Relaxed surfaces of BLiO2 (I-42d)

Miller indices refer to the conventional cell with roughly a = 4.2 Å, c = 6.5 Å. A slab's termination, or an adsorbate's site, needn't be the most stable one. Unless it was free, the lattice is the bulk crystal's, which may come from another functional.

A (110) slab (8 B, 8 Li and 16 O atoms), relaxed in r2SCAN:
32
Lattice="4.405 0 0 -0.4429 4.3827 0 0 0 24.9381" pbc="T T F"
O 0.59 1.861 7.043
Li -0.353 4.36 7.117
B 1.714 2.242 7.609
O 2.216 3.57 7.613
O 2.432 1.414 8.512
Li 4.075 2.252 8.707
B 1.778 4.361 8.789
O 0.366 4.031 9.045
O 2.568 4.026 9.999
B 0.024 0.004 10.247
Li 1.988 2.188 10.295
O 0.215 1.452 10.507
O 0.012 3.64 11.459
Li 2.229 0.002 11.741
B -0.197 2.196 11.722
O 2.796 1.844 12.009
O 0.593 1.844 12.929
Li 0.027 0.002 13.197
B 2.006 2.196 13.216
O 2.214 3.64 13.479
O 2.417 1.452 14.431
Li -0.215 2.188 14.643
B 2.226 0.004 14.691
O 0.366 4.026 14.939
O 2.568 4.031 15.893
B -0.425 4.361 16.149
Li 1.873 2.252 16.231
O 0.23 1.414 16.426
B 3.916 2.242 17.329
O 0.014 3.57 17.325
Li 1.849 4.36 17.821
O 2.793 1.861 17.896
